Relaxed point defects in Sr2FeC2N2 (Ibam)

Each is one defect in a periodic cell, named by the atoms that it adds and removes. Nearby atoms may have rearranged, and its site needn't be the most stable one. Unless it was free, the lattice is the bulk crystal's, which may come from another functional.

N in place of one C atom (C19Fe10N21Sr20, charge -1, atomic moments summing to 2 μB), loosely relaxed in r2SCAN:
70
Lattice="-3.7812 -5.1891 -7.6394 -3.7812 5.1891 -7.6394 7.5624 0 -10.1858" pbc="T T T"
Fe 0.024 0.056 -24.204
C 1.205 -0.736 -22.898
Fe 0 0.009 -21.641
C -1.201 -0.748 -20.383
C 1.205 0.752 -20.38
N 2.417 1.252 -20.353
Fe 0.006 -0.01 -19.097
Sr 1.193 -3.629 -17.825
Sr -2.607 -1.555 -17.813
N 2.42 -1.268 -17.828
C 1.208 -0.762 -17.825
C -1.19 0.738 -17.827
N -2.397 1.245 -17.823
Sr 2.595 1.547 -17.819
C 2.558 4.475 -17.823
Fe 0.008 -0.013 -16.556
C 2.566 -4.434 -15.274
N 1.347 -3.949 -15.255
Sr 2.59 -1.559 -15.282
N -2.395 -1.267 -15.274
C -1.189 -0.758 -15.277
C 1.192 0.748 -15.28
N -5.02 1.155 -15.279
N 2.4 1.259 -15.281
Sr -2.6 1.531 -15.273
Sr 4.97 1.566 -15.287
Sr 1.218 3.655 -15.271
Fe 0.005 -0.005 -14.002
N -1.378 -3.939 -12.746
Sr 1.175 -3.64 -12.725
Sr -2.602 -1.562 -12.73
Sr 5 -1.547 -12.746
N 2.412 -1.253 -12.735
N -5.139 -1.225 -12.716
C 1.201 -0.755 -12.729
C -1.193 0.742 -12.728
N -2.399 1.249 -12.718
N 5.122 1.24 -12.747
Sr -4.982 1.543 -12.742
Sr 2.587 1.558 -12.738
Sr -1.193 3.64 -12.745
N 1.371 3.937 -12.715
Fe 0.004 -0.008 -11.455
Sr -1.214 -3.657 -10.178
Sr -4.967 -1.559 -10.18
Sr 2.592 -1.558 -10.186
N -2.405 -1.263 -10.182
N 5.143 -1.236 -10.188
C -1.196 -0.757 -10.184
C 1.195 0.746 -10.184
N 2.404 1.251 -10.189
Sr -2.589 1.556 -10.18
N -1.367 3.959 -10.212
C -2.584 4.45 -10.211
Fe -0.004 0 -8.915
N -2.541 -4.403 -7.644
Sr -2.558 -1.64 -7.648
N 2.4 -1.248 -7.65
C 1.189 -0.748 -7.638
C -1.203 0.748 -7.643
N -2.408 1.26 -7.638
Sr 2.586 1.549 -7.644
Sr -1.242 3.707 -7.638
Fe -0.008 -0.001 -6.366
N -2.422 -1.255 -5.12
C -1.212 -0.753 -5.085
C 1.194 0.748 -5.083
Fe -0.013 0.001 -3.825
C -1.222 0.752 -2.554
Fe 0.02 0.053 -1.265

N in place of one C atom (C19Fe10N21Sr20, charge -3), loosely relaxed in r2SCAN:
70
Lattice="-3.7812 -5.1891 -7.6394 -3.7812 5.1891 -7.6394 7.5624 0 -10.1858" pbc="T T T"
Fe 0.008 0.004 -24.24
C 1.192 -0.719 -22.947
Fe -0.008 0.012 -21.621
C -1.211 -0.77 -20.399
C 1.215 0.755 -20.398
N 2.437 1.24 -20.332
Fe 0.006 -0.021 -19.098
Sr 1.2 -3.645 -17.83
Sr -2.628 -1.563 -17.81
N 2.431 -1.268 -17.835
C 1.216 -0.762 -17.825
C -1.196 0.724 -17.83
N -2.406 1.233 -17.835
Sr 2.595 1.569 -17.813
C 2.532 4.435 -17.827
Fe 0.01 -0.021 -16.555
C 2.593 -4.448 -15.268
N 1.374 -3.935 -15.278
Sr 2.604 -1.563 -15.279
N -2.406 -1.273 -15.278
C -1.197 -0.758 -15.273
C 1.196 0.742 -15.282
N -4.995 1.131 -15.278
N 2.411 1.25 -15.277
Sr -2.59 1.527 -15.28
Sr 4.981 1.565 -15.278
Sr 1.258 3.664 -15.274
Fe 0.001 -0.009 -14.004
N -1.34 -3.94 -12.766
Sr -5.037 1.545 -12.752
Sr 1.2 -3.643 -12.736
Sr -2.603 -1.567 -12.739
Sr 5.049 -1.539 -12.742
N -5.158 -1.241 -12.73
N 2.429 -1.241 -12.737
C 1.212 -0.743 -12.731
C -1.21 0.732 -12.727
N -2.423 1.236 -12.718
N 5.136 1.249 -12.727
Sr 2.588 1.562 -12.73
Sr -1.205 3.637 -12.734
N 1.344 3.94 -12.693
Fe 0.004 -0.001 -11.457
Sr -1.248 -3.661 -10.167
Sr -4.976 -1.557 -10.192
Sr 2.59 -1.57 -10.185
N -2.412 -1.251 -10.185
N 5.097 -1.272 -10.188
C -1.196 -0.747 -10.182
C 1.204 0.738 -10.186
N 2.415 1.251 -10.184
Sr -2.6 1.561 -10.18
N -1.394 3.941 -10.198
C -2.606 4.471 -10.168
Fe 0 0.005 -8.91
Sr -2.536 -1.643 -7.653
N -2.574 -4.276 -7.639
N 2.417 -1.247 -7.64
C 1.203 -0.745 -7.636
C -1.202 0.754 -7.64
N -2.409 1.265 -7.63
Sr 2.608 1.553 -7.647
Sr -1.267 3.744 -7.635
Fe 0.003 0.008 -6.368
N -2.436 -1.23 -5.142
C -1.21 -0.754 -5.069
C 1.216 0.766 -5.063
Fe -0.013 0.031 -3.842
C -1.205 0.745 -2.554
Fe 0.004 0.015 -1.226

One interstitial He atom (C4Fe2HeN4Sr4), relaxed in r2SCAN with the lattice free:
15
Lattice="-0.0322 -0.0022 5.0931 -3.6657 -5.4238 -12.7066 3.6576 -5.4288 12.711" pbc="T T T"
C -2.563 -4.685 -7.583
C -2.546 -6.239 -5.062
Sr -1.258 -6.981 -2.559
N -1.433 -4.085 -2.553
N -1.378 -6.753 0.006
Sr -1.242 -3.826 0.006
He -0.039 -8.391 3.837
Fe -0.047 -0.114 3.839
Sr 1.189 -6.977 5.148
N 1.361 -4.087 5.139
N 1.277 -6.751 7.675
Sr 1.14 -3.825 7.673
C 2.494 -4.688 10.173
C 2.445 -6.241 12.743
Fe 3.628 -5.443 14.004
